Relaxed point defects in TeBa2Be2O3 (R32)

Each is one defect in a periodic cell, named by the atoms that it adds and removes. Nearby atoms may have rearranged, and its site needn't be the most stable one. Unless it was free, the lattice is the bulk crystal's, which may come from another functional.

One O vacancy (Ba12Be12O17Te6, charge +2), relaxed in r2SCAN:
47
Lattice="4.9937 -8.6493 0 -2.4968 -7.2077 7.8833 -7.4905 -1.4415 -7.8833" pbc="T T T"
Te -7.451 -1.521 -7.841
Ba -4.975 -2.904 -5.866
Ba -2.477 -7.235 -5.839
O -5.559 -7.255 -4.104
Be -2.466 -10.084 -3.985
O -0.96 -9.816 -3.984
Be -4.976 -8.671 -4.022
Be -4.989 -5.822 -4.014
O -3.476 -5.565 -3.969
O -5.962 -4.632 -4.02
O -3.046 -2.901 -3.983
O -2.963 -11.534 -3.895
O -3.474 -8.924 -3.897
Be 0.01 -8.637 -3.946
O -0.499 -7.189 -3.933
Be -2.532 -4.354 -3.917
Be -7.462 -4.333 -3.914
Ba -0.071 -11.539 -2.094
Ba -7.539 -7.241 -2.128
Ba -4.839 -11.334 -2.024
Ba -2.474 -7.225 -2.039
Te -2.599 -4.33 -0.068
Te -2.512 -12.992 -0.012
Te -5.048 -8.509 0.016
Te -0.013 -8.676 0.461
Ba 0.04 -5.438 1.864
Ba -2.761 -10.107 1.98
Ba -0.061 -14.325 2.143
Ba 2.623 -10.261 2.098
Be 0.166 -8.212 3.289
O -1.031 -7.492 3.704
O 1.532 -8.45 3.783
Be -5.016 -8.664 3.893
Be -2.533 -7.188 3.912
O -0.984 -4.048 3.855
O -0.978 -16.118 3.974
Be 2.511 -12.969 4.029
Be -2.513 -12.944 4.017
O -3.504 -11.777 3.95
O -3.496 -8.392 3.958
O -3.055 -5.745 4.083
O -1.024 -12.59 4.204
O 1.558 -11.738 4.152
Be 0.194 -11.936 4.662
Ba -2.687 -10.101 5.862
Ba -0.023 -14.752 6.002
Te 0.051 -11.53 7.446

One O vacancy (Ba12Be12O17Te6, charge +1, atomic moments summing to 0.4 μB), loosely relaxed in r2SCAN:
47
Lattice="4.9937 -8.6493 0 -2.4968 -7.2077 7.8833 -7.4905 -1.4415 -7.8833" pbc="T T T"
Ba -2.515 -7.217 -5.842
Ba -5.017 -2.896 -5.846
Be -2.478 -10.088 -3.976
O -0.967 -9.82 -3.958
O -5.549 -7.238 -3.973
Be -4.992 -5.795 -3.978
O -3.475 -5.536 -3.958
O -3.065 -2.886 -3.953
O -3 -11.537 -3.946
O -3.469 -8.912 -3.935
Be -4.975 -8.66 -3.921
Be 0.005 -8.633 -3.924
O -0.509 -7.18 -3.945
O -5.961 -4.604 -3.949
Be -7.47 -4.333 -3.921
Be -2.526 -4.328 -3.923
Ba -0.026 -11.523 -2.052
Ba -4.9 -11.515 -2.004
Ba -7.5 -7.178 -2.025
Ba -2.473 -7.222 -2.048
Te -2.489 -12.987 0.029
Te -5.012 -8.636 -0.009
Te -2.522 -4.33 0.001
Te -0.011 -8.684 0.084
Ba -2.608 -10.081 1.997
Ba 2.581 -10.112 2.015
Ba -5.015 -5.782 2.044
Ba 0.012 -5.72 2
Be 2.514 -12.983 3.921
Be -2.522 -12.936 3.909
O -3.497 -11.755 3.938
Be -5.018 -8.655 3.915
Be 0.076 -8.536 3.867
O -3.496 -8.408 3.944
O 1.544 -8.442 3.932
O -1.013 -7.549 3.931
O -0.972 -4.07 3.918
O -0.975 -16.097 3.957
O -1.011 -12.602 3.953
O 1.555 -11.752 3.959
Be 0.09 -11.634 4.028
Be -2.527 -7.22 3.976
O -3.035 -5.766 3.965
Ba -0.027 -14.466 5.881
Ba -2.597 -10.1 5.887
Te -0.012 -11.51 7.794
Te -2.492 -7.201 7.852

One Te vacancy (Ba12Be12O18Te5, charge +2), loosely relaxed in r2SCAN:
47
Lattice="4.9937 -8.6493 0 -2.4968 -7.2077 7.8833 -7.4905 -1.4415 -7.8833" pbc="T T T"
Ba -2.513 -7.07 -5.748
Ba -4.869 -2.959 -5.716
O -3.038 -11.528 -4.087
Be -2.486 -10.093 -4.053
O -0.968 -9.848 -4.071
O -3.455 -8.899 -4.049
Be -4.973 -8.658 -3.96
Be 0.004 -8.656 -3.965
O -5.501 -7.208 -3.992
Be -4.996 -5.759 -3.97
O -3.487 -5.476 -3.96
Be -7.503 -4.319 -3.963
O -5.962 -9.831 -3.919
O -0.544 -7.215 -3.911
O -5.99 -4.596 -3.875
Be -2.498 -4.306 -3.895
O -3.024 -2.867 -3.884
Ba -7.352 -7.128 -2.153
Ba -4.966 -11.533 -2.018
Ba -0.009 -11.529 -2.007
Ba -2.505 -7.222 -2.027
Te -2.528 -13.036 0.02
Te -5.058 -8.652 -0.007
Te 0.043 -8.641 -0.01
Te -2.452 -4.276 -0.036
Ba -2.504 -10.083 1.989
Ba -4.961 -5.772 2.023
Ba -0.016 -5.782 2.01
Ba 2.348 -10.183 2.134
O -0.515 -10.088 3.846
O -0.97 -16.097 3.902
Be -2.516 -12.987 3.87
O -1.008 -12.7 3.939
O -3.492 -11.799 3.867
Be 0.01 -8.64 3.941
O -0.991 -4.063 3.898
Be 2.495 -12.994 3.96
O 1.497 -11.819 3.982
Be -0.009 -11.532 3.953
Be -4.982 -8.631 3.952
O -3.46 -8.404 4.03
Be -2.487 -7.216 4.043
O -0.971 -7.461 4.078
O -3.035 -5.782 4.069
Ba -0.126 -14.34 5.731
Ba -2.484 -10.23 5.702
Te -0.011 -11.517 7.871

One Te vacancy (Ba12Be12O18Te5, charge +1, atomic moments summing to 0.2 μB), loosely relaxed in r2SCAN:
47
Lattice="4.9937 -8.6493 0 -2.4968 -7.2077 7.8833 -7.4905 -1.4415 -7.8833" pbc="T T T"
Ba -2.496 -7.176 -5.803
Ba -4.963 -2.915 -5.794
O -3.032 -11.531 -4.004
Be -2.493 -10.09 -4.003
O -0.975 -9.837 -4.007
O -3.471 -8.902 -3.992
Be -4.992 -5.765 -3.974
O -3.474 -5.507 -3.973
Be -4.991 -8.653 -3.93
Be 0.002 -8.647 -3.935
O -5.529 -7.207 -3.945
O -0.545 -7.208 -3.936
O -5.97 -4.579 -3.923
Be -7.489 -4.324 -3.933
Be -2.495 -4.32 -3.92
O -3.036 -2.88 -3.943
Ba -4.985 -11.539 -2.055
Ba -7.455 -7.19 -2.103
Ba -2.499 -7.207 -2.05
Ba -0.006 -11.533 -2.033
Te -2.513 -13.006 0.002
Te -5.033 -8.647 -0.003
Te 0.02 -8.648 -0.012
Te -2.479 -4.295 -0.02
Ba -2.503 -10.097 2.025
Ba -4.986 -5.76 2.045
Ba -0.003 -5.771 2.039
Ba 2.457 -10.12 2.095
O -0.975 -16.104 3.929
Be -2.499 -12.978 3.907
Be 2.501 -12.976 3.918
O -3.474 -11.784 3.928
O 1.515 -11.791 3.933
O -0.539 -10.094 3.902
Be 0.003 -8.652 3.914
Be -4.993 -8.644 3.919
O 1.521 -8.397 3.939
O -0.977 -4.07 3.923
O -0.982 -12.722 3.953
Be -0.002 -11.534 3.959
O -3.472 -8.396 3.977
O -0.977 -7.465 3.988
Be -2.493 -7.209 3.987
O -3.032 -5.768 3.985
Ba -0.024 -14.394 5.79
Ba -2.487 -10.132 5.778
Te -0.005 -11.526 7.875

One Ba vacancy (Ba11Be12O18Te6, charge -2), loosely relaxed in r2SCAN:
47
Lattice="4.9937 -8.6493 0 -2.4968 -7.2077 7.8833 -7.4905 -1.4415 -7.8833" pbc="T T T"
Ba -2.485 -7.161 -5.903
Ba -4.777 -2.873 -5.793
O -0.476 -7.248 -4.127
Be -5.031 -5.723 -4.057
O -3.517 -5.47 -4.058
O -3.104 -11.506 -3.963
Be -2.523 -10.077 -4.018
O -0.996 -9.868 -3.957
O -3.47 -8.852 -4.001
Be 0 -8.697 -4.023
Be -4.989 -8.588 -4.008
O -5.57 -7.161 -4.021
O -5.985 -4.514 -3.967
Be -7.51 -4.286 -3.988
Be -2.48 -4.356 -3.771
O -2.97 -2.9 -3.782
O -1.066 -4.816 -3.449
Ba -5.131 -11.481 -2.11
Ba -7.49 -7.158 -2.084
Ba -2.409 -7.14 -2.131
Ba -0.077 -11.53 -2.014
Te 0.104 -8.622 -0.17
Te -2.615 -12.954 -0.117
Te -5.003 -8.556 -0.147
Te 2.479 -4.392 0.045
Te -2.578 -4.332 0.028
Te -9.867 -8.653 0.105
Ba -0.145 -14.35 1.998
Ba 2.48 -10.084 1.966
Ba -0.076 -5.919 2.003
O -0.998 -16.187 3.741
Be 2.527 -12.982 3.738
O -2.981 -5.777 3.74
O 1.535 -11.822 3.829
O 1.515 -8.32 3.751
O -0.952 -4.063 3.786
Be -2.48 -13.007 4.024
O -0.967 -12.717 4.044
Be -4.97 -8.656 4.042
Be 0.015 -8.66 3.98
O -1.001 -7.51 4.006
Be -2.51 -7.222 4.023
Be 0.03 -11.54 4.063
O -0.306 -10.088 4.38
O -3.588 -8.198 4.471
Ba 0.146 -14.542 5.756
Ba -2.484 -10.126 5.787

One Ba vacancy (Ba11Be12O18Te6, charge -1, atomic moments summing to 0.5 μB), loosely relaxed in r2SCAN:
47
Lattice="4.9937 -8.6493 0 -2.4968 -7.2077 7.8833 -7.4905 -1.4415 -7.8833" pbc="T T T"
Ba -2.469 -7.188 -5.901
Ba -4.793 -2.931 -5.755
O -0.47 -7.247 -4.14
Be -5.034 -5.73 -4.05
O -3.527 -5.455 -4.102
O -3.105 -11.504 -3.968
Be -2.516 -10.077 -4.012
O -0.988 -9.872 -3.957
O -3.465 -8.854 -3.993
Be 0.006 -8.698 -4.031
Be -4.984 -8.596 -4.012
O -5.565 -7.169 -3.997
Be -7.517 -4.282 -3.977
O -5.998 -4.531 -3.933
Be -2.486 -4.351 -3.788
O -2.965 -2.894 -3.791
O -1.088 -4.832 -3.433
Ba -5.16 -11.51 -2.16
Ba -2.396 -7.086 -2.192
Ba -7.496 -7.127 -2.136
Ba -0.065 -11.528 -2.016
Te -2.607 -12.937 -0.103
Te -4.961 -8.573 -0.078
Te 0.04 -8.615 -0.13
Te 2.48 -4.423 0.032
Te -2.592 -4.336 0.033
Te -9.807 -8.668 0.075
Ba -0.146 -14.295 2.047
Ba 2.498 -10.084 1.959
Ba -0.088 -5.899 1.996
Be 2.515 -12.98 3.731
O 1.522 -8.326 3.748
O -0.989 -16.176 3.764
O 1.515 -11.827 3.791
O -2.981 -5.776 3.762
O -0.966 -4.055 3.801
Be -2.491 -13.005 4.027
Be -4.961 -8.651 4.041
Be 0.017 -8.655 3.969
O -0.993 -7.5 3.98
Be -2.504 -7.228 4.019
O -0.984 -12.699 4.062
Be 0.018 -11.529 4.059
O -0.291 -10.078 4.396
O -3.575 -8.205 4.471
Ba 0.146 -14.57 5.753
Ba -2.476 -10.133 5.787

One Be vacancy (Ba12Be11O18Te6, charge -2), loosely relaxed in r2SCAN:
47
Lattice="4.9937 -8.6493 0 -2.4968 -7.2077 7.8833 -7.4905 -1.4415 -7.8833" pbc="T T T"
Ba -4.918 -2.997 -5.973
Ba -2.428 -7.648 -5.596
O -0.73 -9.542 -4.884
Be 0.222 -8.57 -4.261
O -3.497 -5.475 -4.052
O -6.061 -4.564 -4.084
Be -5.015 -5.695 -3.955
Be -2.502 -4.316 -4.024
Be -7.599 -4.505 -3.925
O -3.293 -11.817 -3.827
O -5.921 -9.751 -3.812
O -0.384 -7.239 -3.72
O -5.517 -7.146 -3.749
Be -4.9 -8.572 -3.6
O -3.409 -8.792 -3.443
Ba -1.474 -10.563 -2.688
Ba -5.1 -11.587 -2.009
Ba -2.491 -6.874 -1.977
Ba -7.468 -7.237 -1.91
Te -0.103 -0.082 -0.139
Te -4.86 -8.615 0.008
Te 2.526 -4.542 -0.023
Te -2.593 -13.003 0.076
Te -0.094 -8.667 0.084
Te -2.342 -4.201 0.199
Ba -4.894 -5.657 1.958
Ba -2.498 -10.185 2.146
Ba 2.543 -10.008 2.153
Ba 0.116 -5.846 2.161
O -5.375 -10.096 3.509
O -0.787 -16.067 3.801
O -0.979 -12.664 3.833
Be -4.892 -8.675 3.756
Be 2.496 -13.095 3.938
O 1.547 -11.876 3.935
O -3.097 -5.859 3.942
Be -2.47 -12.986 3.994
Be 0.055 -11.545 3.97
O -0.419 -10.083 4.039
Be 0.06 -8.619 4.022
O -3.374 -8.498 3.996
Be -2.472 -7.261 4.044
O -0.97 -4.334 4.031
O -3.498 -11.855 4.139
O -0.946 -7.467 4.068
Ba -0.112 -14.526 5.774
Ba -2.458 -10.138 5.906

One interstitial O atom (Ba12Be12O19Te6, charge -2), relaxed in r2SCAN:
49
Lattice="4.9937 -8.6493 0 -2.4968 -7.2077 7.8833 -7.4905 -1.4415 -7.8833" pbc="T T T"
Ba -2.529 -7.25 -5.875
Ba -5.247 -3.107 -5.892
O -7.488 -4.327 -5.801
Be -7.475 -4.341 -4.167
O -0.957 -9.783 -4.074
O -5.486 -7.263 -4.062
O -3.456 -8.911 -3.998
Be -4.987 -8.709 -3.991
Be 0.024 -8.621 -4.013
O -0.532 -7.182 -3.974
O -3.434 -5.549 -4.022
O -3.083 -2.884 -3.968
Be -2.458 -10.074 -3.936
Be -4.951 -5.823 -3.938
Be -2.514 -4.31 -3.929
O -8.566 -5.468 -3.664
O -5.953 -4.724 -3.663
O -2.893 -11.488 -3.644
Ba -4.912 -11.634 -2.106
Ba -0.182 -11.511 -2.118
Ba -2.474 -7.244 -2.09
Ba -7.365 -7.079 -2.113
Te -2.664 -4.37 -0.208
Te -4.978 -8.686 -0.003
Te 0.025 -8.615 0.01
Te -2.504 -12.943 0.152
Ba 2.809 -10.232 2.001
Ba -4.972 -5.747 2.007
Ba -0.064 -5.442 2.003
Ba -2.478 -10.05 2.07
O 1.481 -11.789 3.836
O -0.96 -16.085 3.873
Be -2.508 -12.94 3.874
O -0.992 -12.698 3.897
Be -0.018 -11.503 3.927
Be -5.015 -8.664 3.871
Be 0.025 -8.634 3.885
O 1.553 -8.462 3.931
O -3.479 -8.398 3.948
O -0.957 -7.434 3.907
O -3.067 -5.774 3.868
Be 2.457 -12.975 3.971
O -3.478 -11.745 3.963
O -0.576 -10.067 3.961
Be -2.477 -7.201 3.958
Ba -0.035 -14.45 5.777
Ba -2.488 -10.08 5.875
Te 0.086 -11.643 7.724
Te -2.448 -7.068 7.688

One interstitial O atom (Ba12Be12O19Te6, charge -1, atomic moments summing to 0.7 μB), loosely relaxed in r2SCAN:
49
Lattice="4.9937 -8.6493 0 -2.4968 -7.2077 7.8833 -7.4905 -1.4415 -7.8833" pbc="T T T"
Ba -5.18 -3.01 -5.879
Ba -2.497 -7.24 -5.827
Be -7.461 -4.355 -4.229
O -0.963 -9.782 -4.053
Be -2.47 -10.073 -3.957
O -3.462 -8.902 -3.96
Be -4.99 -8.691 -3.977
Be 0.022 -8.62 -3.981
O -5.5 -7.247 -4.042
Be -4.952 -5.808 -3.96
O -3.431 -5.55 -3.987
O -3.083 -2.886 -3.987
O -0.524 -7.179 -3.941
Be -2.509 -4.313 -3.921
O -2.931 -11.501 -3.784
O -8.539 -5.488 -3.765
O -5.935 -4.67 -3.77
Ba -4.906 -11.607 -2.139
Ba -0.152 -11.514 -2.128
Ba -2.471 -7.239 -2.088
Ba -7.388 -7.086 -2.113
Te -2.647 -4.35 -0.151
Te -4.997 -8.691 0.009
Te 0.029 -8.641 0.022
Te -2.513 -12.946 0.11
Ba 2.737 -10.192 1.988
Ba -4.995 -5.748 2.038
Ba -0.061 -5.599 2.025
O -0.009 -2.993 1.988
Ba -2.487 -10.072 2.099
O -0.964 -16.092 3.896
Be 2.463 -12.98 3.938
Be -2.501 -12.937 3.904
O -0.985 -12.695 3.909
O 1.494 -11.784 3.856
Be -0.01 -11.503 3.937
Be -5.012 -8.664 3.881
Be 0.022 -8.637 3.895
O 1.55 -8.448 3.907
O -0.962 -7.441 3.925
O -3.064 -5.777 3.876
O -3.475 -11.746 3.983
O -0.566 -10.069 3.98
O -3.481 -8.401 3.965
Be -2.484 -7.207 3.969
Ba -0.036 -14.438 5.759
Ba -2.487 -10.07 5.863
Te 2.54 -15.712 7.731
Te 0.07 -11.593 7.796

One interstitial Te atom (Ba12Be12O18Te7, charge -2), loosely relaxed in r2SCAN:
49
Lattice="4.9937 -8.6493 0 -2.4968 -7.2077 7.8833 -7.4905 -1.4415 -7.8833" pbc="T T T"
Ba -2.489 -7.377 -5.976
Ba -4.741 -2.922 -5.976
O -0.924 -9.834 -4.325
O -5.404 -7.317 -4.155
O -3.447 -5.496 -4.235
O -3.453 -9.071 -4.119
Be -4.951 -8.78 -4.055
Be 0.012 -8.656 -4.097
Be -4.938 -5.842 -4.061
Be -2.404 -10.197 -4.017
O -0.547 -7.228 -4.026
O -2.977 -2.873 -3.98
Be -2.483 -4.334 -3.939
Be -7.441 -4.307 -3.711
O -5.957 -4.834 -3.573
O -8.582 -5.355 -3.402
O -2.628 -11.471 -3.199
Ba -2.575 -7.235 -2.275
Ba -0.184 -11.456 -2.162
Ba -4.851 -11.686 -2.065
Ba -7.145 -6.994 -2.063
Te -2.854 -4.496 -0.318
Te -0.218 -8.492 -0.163
Te -4.827 -8.686 -0.041
Te -2.428 -12.877 0.267
Te -0.248 -2.51 1.566
Ba 1.809 -10.166 1.918
Ba -4.942 -5.777 2.036
Ba -0.134 -5.73 2.053
Ba -2.549 -10.038 2.2
O -2.956 -5.726 3.751
O -0.97 -16.118 3.883
Be -2.516 -12.99 3.905
O 1.441 -11.802 3.927
Be -4.965 -8.634 3.946
Be 2.495 -12.933 4.04
O -1.002 -12.746 3.97
O -0.573 -10.086 3.988
Be -0.007 -8.64 4.019
O 1.522 -8.48 3.952
O -0.926 -7.428 3.957
O -3.47 -11.797 4.062
Be -0.064 -11.547 4.063
O -3.463 -8.328 4.073
Be -2.438 -7.149 4.07
Ba -0.018 -14.457 5.762
Ba -2.562 -10.09 6.03
Te -2.289 -6.858 7.362
Te 0.107 -11.693 7.745

One interstitial Ba atom (Ba13Be12O18Te6, charge +2), loosely relaxed in r2SCAN:
49
Lattice="4.9937 -8.6493 0 -2.4968 -7.2077 7.8833 -7.4905 -1.4415 -7.8833" pbc="T T T"
Ba -5.452 -2.756 -5.756
Ba -2.553 -7.637 -5.686
O -3.013 -11.574 -4.049
Be -4.994 -5.789 -3.955
O -3.457 -5.554 -3.964
O -3.13 -2.931 -3.975
O -1.085 -9.753 -3.885
Be -0.037 -8.609 -3.856
O -5.552 -7.221 -3.934
O -0.588 -7.174 -3.928
O -5.98 -4.603 -3.907
Be -7.5 -4.38 -3.916
Be -2.571 -10.129 -3.828
Be -5.059 -8.661 -3.839
O -3.567 -8.989 -3.7
Be -2.536 -4.336 -3.697
Ba -5.052 -11.571 -2.264
Ba -7.558 -7.205 -2.076
Ba -0.015 -11.517 -2.004
Ba -2.509 -7.25 -1.955
Te 0.051 -8.617 -0.066
Te -2.521 -4.364 -0.071
Te -2.511 -12.968 0.01
Te -5.117 -8.645 0.017
Te 2.474 -4.375 0.036
Ba -5.01 -11.528 1.468
Ba 2.457 -10.149 1.941
Ba -2.174 -9.832 2.129
Ba -5.018 -5.771 2.059
Ba -0.024 -5.807 2.052
O 1.495 -11.835 3.845
O -1.043 -16.137 3.95
Be 2.477 -13.018 3.87
Be -2.548 -12.939 3.882
O -1.029 -12.698 3.909
O -3.522 -11.727 3.881
Be -5.065 -8.684 3.897
O -3.54 -8.432 3.922
O 1.486 -8.4 3.886
O -1.046 -7.535 3.869
O -3.061 -5.799 3.925
O -1.004 -4.098 3.944
Be -0.009 -11.566 3.969
Be -0.004 -8.654 3.955
Be -2.561 -7.242 3.969
O -0.485 -10.107 4.073
Ba -0.043 -14.41 5.794
Ba -2.502 -10.119 5.86
Te -2.603 -7.232 7.761

One interstitial Ba atom (Ba13Be12O18Te6, charge +1, atomic moments summing to 0.3 μB), loosely relaxed in r2SCAN:
49
Lattice="4.9937 -8.6493 0 -2.4968 -7.2077 7.8833 -7.4905 -1.4415 -7.8833" pbc="T T T"
Ba -5.438 -2.764 -5.774
Ba -2.566 -7.594 -5.72
O -3.02 -11.574 -4.05
Be -4.996 -5.783 -3.954
O -3.46 -5.543 -3.958
O -3.135 -2.93 -3.978
O -1.081 -9.761 -3.868
Be -0.04 -8.611 -3.852
O -5.548 -7.216 -3.93
O -0.588 -7.177 -3.945
O -5.981 -4.599 -3.905
Be -7.504 -4.38 -3.913
Be -2.57 -10.129 -3.835
Be -5.055 -8.658 -3.85
O -3.565 -8.987 -3.716
Be -2.532 -4.329 -3.699
Ba -5.086 -11.561 -2.255
Ba -7.548 -7.233 -2.068
Ba 0.001 -11.513 -1.999
Ba -2.501 -7.234 -1.974
Te 0.049 -8.613 -0.072
Te -2.536 -4.347 -0.05
Te -2.49 -12.99 -0.034
Te -5.051 -8.627 0.03
Te 2.454 -4.4 0.045
Ba -5.01 -11.556 1.449
Ba 2.451 -10.132 1.94
Ba -0.033 -5.823 2.032
Ba -2.199 -9.837 2.115
Ba -5.018 -5.776 2.058
O 1.497 -11.835 3.85
Be 2.478 -13.021 3.872
Be -2.549 -12.941 3.893
O -1.027 -12.7 3.903
O -3.517 -11.727 3.927
Be -5.065 -8.686 3.906
O -3.543 -8.432 3.929
O 1.477 -8.391 3.898
O -1.053 -7.538 3.864
O -3.071 -5.799 3.927
O -1.044 -16.139 3.961
Be -0.009 -11.566 3.969
Be -0.014 -8.658 3.958
Be -2.566 -7.242 3.961
O -1.003 -4.105 3.95
O -0.49 -10.111 4.084
Ba -0.036 -14.413 5.808
Ba -2.498 -10.115 5.867
Te -2.585 -7.228 7.766

One interstitial Be atom (Ba12Be13O18Te6, charge +2), loosely relaxed in r2SCAN:
49
Lattice="4.9937 -8.6493 0 -2.4968 -7.2077 7.8833 -7.4905 -1.4415 -7.8833" pbc="T T T"
Te -4.87 -5.501 -7.585
Ba -2.342 -7.335 -5.87
Be -4.701 -5.014 -5.315
O -5.895 -4.726 -4.352
O -3.629 -5.5 -4.268
Be -7.445 -4.356 -4.082
Be -2.537 -4.293 -4.059
O -3.135 -2.894 -4.081
O -2.903 -11.559 -3.97
Be -2.49 -10.082 -3.951
O -8.425 -5.52 -3.976
O -0.99 -9.737 -3.916
O -3.482 -8.916 -3.899
Be 0.024 -8.584 -3.872
O -0.525 -7.169 -3.907
Be -4.995 -8.712 -3.755
Be -5.067 -5.933 -3.694
O -5.562 -7.289 -3.544
Ba -4.882 -11.556 -2.058
Ba 0.001 -11.429 -2.049
Ba -7.659 -7.292 -1.97
Ba -2.424 -7.248 -2.005
Te -2.411 -13.021 -0.054
Te -4.902 -8.603 -0.072
Te 4.813 -8.645 -0.052
Te -2.469 -4.331 -0.088
Te 0.052 -8.631 -0.026
Ba -7.475 -9.42 1.852
Ba -2.459 -10.1 2.012
Ba -4.911 -5.726 1.989
Ba 2.469 -10.121 2.058
Ba -0.041 -5.843 2.087
O -0.985 -16.116 3.847
Be -5.008 -8.671 3.845
Be 2.531 -12.994 3.924
Be -2.509 -12.938 3.897
O -3.554 -11.804 3.872
O -0.531 -10.111 3.947
Be 0.014 -8.681 3.928
O -3.496 -8.438 3.936
O -0.987 -7.509 3.937
O -2.993 -5.791 3.934
O -0.996 -12.689 3.961
O 1.531 -11.826 4.01
Be 0.017 -11.536 3.976
O 1.531 -8.441 3.953
Be -2.506 -7.254 3.959
Ba -0.01 -14.393 5.783
Ba -2.483 -10.09 5.802

One interstitial Be atom (Ba12Be13O18Te6, charge +1, atomic moments summing to 0.5 μB), loosely relaxed in r2SCAN:
49
Lattice="4.9937 -8.6493 0 -2.4968 -7.2077 7.8833 -7.4905 -1.4415 -7.8833" pbc="T T T"
Te -4.957 -5.626 -7.64
Ba -2.375 -7.326 -5.912
Be -4.642 -4.788 -5.31
O -3.625 -5.486 -4.252
O -5.91 -4.721 -4.326
Be -7.446 -4.354 -4.061
O -8.435 -5.518 -3.965
Be -2.54 -4.284 -4.049
O -2.923 -11.56 -3.939
Be -2.485 -10.088 -3.929
O -3.483 -8.921 -3.949
Be 0.021 -8.592 -3.865
O -0.523 -7.173 -3.933
O -3.089 -2.869 -3.927
O -0.988 -9.749 -3.832
Be -4.996 -8.731 -3.793
Be -5.073 -5.957 -3.805
O -5.582 -7.313 -3.635
Ba -2.405 -7.231 -2.062
Ba -4.935 -11.598 -2.017
Ba -0.014 -11.473 -2.046
Ba -7.622 -7.28 -1.958
Te 4.822 -8.677 -0.086
Te -4.841 -8.618 -0.12
Te -2.486 -4.351 -0.053
Te -2.438 -13.007 -0.044
Te 0.04 -8.652 -0.019
Ba -7.401 -9.361 1.854
Ba -2.468 -10.104 2.011
Ba 2.499 -10.122 2.05
Ba -4.939 -5.75 2.007
Ba -0.034 -5.82 2.077
O -0.978 -16.109 3.877
Be 2.523 -12.995 3.922
Be -2.512 -12.942 3.863
O -0.999 -12.691 3.899
O -3.551 -11.807 3.864
Be -4.987 -8.652 3.921
Be 0.014 -8.685 3.939
O -3.47 -8.431 3.924
O -3 -5.789 3.946
O 1.525 -11.823 3.988
Be 0.01 -11.538 3.954
O -0.539 -10.112 3.954
O 1.537 -8.473 3.964
O -0.969 -7.499 3.956
Be -2.492 -7.244 3.976
Ba -0.029 -14.357 5.793
Ba -2.513 -10.121 5.828

O in place of one Ba atom (Ba11Be12O19Te6, charge -2), relaxed in r2SCAN:
48
Lattice="4.9937 -8.6493 0 -2.4968 -7.2077 7.8833 -7.4905 -1.4415 -7.8833" pbc="T T T"
Te -4.956 -5.785 -7.806
Ba -2.543 -7.153 -5.757
Ba -4.773 -2.811 -5.743
O -3.098 -11.447 -4.037
Be -2.522 -10.028 -3.988
O -0.502 -7.208 -4.014
O -5.57 -7.125 -3.952
Be -5.035 -5.685 -4.016
O -3.522 -5.43 -3.955
O -5.987 -4.479 -4.019
Be -7.512 -4.229 -4.003
O -0.996 -9.83 -3.905
O -3.471 -8.811 -3.866
Be -0.005 -8.654 -3.926
Be -4.999 -8.558 -3.889
Be -2.492 -4.302 -3.689
O -2.997 -2.85 -3.684
O -1.058 -4.747 -3.418
Ba -4.976 -11.475 -2.07
Ba -0.215 -11.578 -1.955
Ba -2.407 -7.084 -2.026
Ba -7.538 -6.906 -2.008
O -2.656 -12.922 -1.497
Te 0.086 -8.597 -0.128
Te -5.068 -8.445 -0.132
Te -2.588 -4.296 0.071
Te -4.876 -17.196 0.15
Te -2.554 -12.496 0.473
Ba 2.443 -10.052 2.022
Ba -0.042 -5.884 2.085
Ba -5.02 -5.74 2.118
O -0.959 -3.998 3.724
Be 2.531 -12.92 3.787
O 1.535 -8.306 3.836
O -0.999 -16.133 3.852
O 1.537 -11.767 3.911
O -2.964 -5.718 3.87
Be -2.483 -12.969 4.092
O -0.966 -12.683 4.074
Be 0.023 -11.489 4.114
Be -4.979 -8.614 4.144
Be 0.03 -8.603 4.085
O -0.964 -7.424 4.137
Be -2.478 -7.167 4.142
O -0.346 -10.042 4.391
O -3.573 -8.161 4.508
Ba 0.129 -14.486 5.834
Ba -2.464 -10.059 5.852

O in place of one Ba atom (Ba11Be12O19Te6, charge +3, atomic moments summing to 0.6 μB), relaxed in r2SCAN:
48
Lattice="4.9937 -8.6493 0 -2.4968 -7.2077 7.8833 -7.4905 -1.4415 -7.8833" pbc="T T T"
Ba -2.6 -7.292 -5.851
Ba -5.057 -2.977 -5.816
Be -2.589 -4.316 -4.081
Be -2.514 -10.139 -3.958
O -3.487 -8.946 -4.006
Be -4.995 -8.681 -4.034
Be -0.041 -8.681 -4.014
O -0.592 -7.221 -4.025
O -3.476 -5.527 -3.975
O -3.034 -2.889 -3.97
O -3.06 -11.58 -3.898
O -1.001 -9.874 -3.897
O -5.514 -7.238 -3.909
Be -4.999 -5.798 -3.943
O -8.443 -5.555 -3.853
Be -7.49 -4.354 -3.86
O -5.973 -4.611 -3.808
Ba -5.269 -11.602 -2.271
Ba -7.508 -7.329 -2.184
Ba -2.529 -7.268 -2.148
Ba -4.892 -2.918 -2.137
Te -2.484 -4.422 -0.116
Te -9.822 -8.612 0.016
Te 2.497 -4.497 0.032
Te -0.238 -8.857 0.096
Te -4.834 -8.836 0.099
Te -2.588 -10.177 1.082
Ba 2.612 -10.154 1.949
Ba -0.048 -5.871 2.057
Ba -4.831 -5.707 2.106
O -2.871 -10.647 3.076
O -3.554 -11.93 3.404
O 1.519 -11.9 3.674
O 1.502 -8.384 3.684
O -1.033 -16.123 3.77
Be -2.438 -13.071 3.766
Be 2.541 -13.021 3.826
O -2.95 -5.814 3.842
O -0.991 -12.738 3.897
Be 0.013 -8.732 3.933
Be 0.027 -11.577 3.961
Be -5.011 -8.636 3.959
O -1.009 -7.588 4.018
Be -2.517 -7.282 4.076
O -0.229 -10.151 4.425
O -3.651 -8.208 4.472
Ba 0.11 -14.601 5.757
Ba -2.423 -10.07 5.779
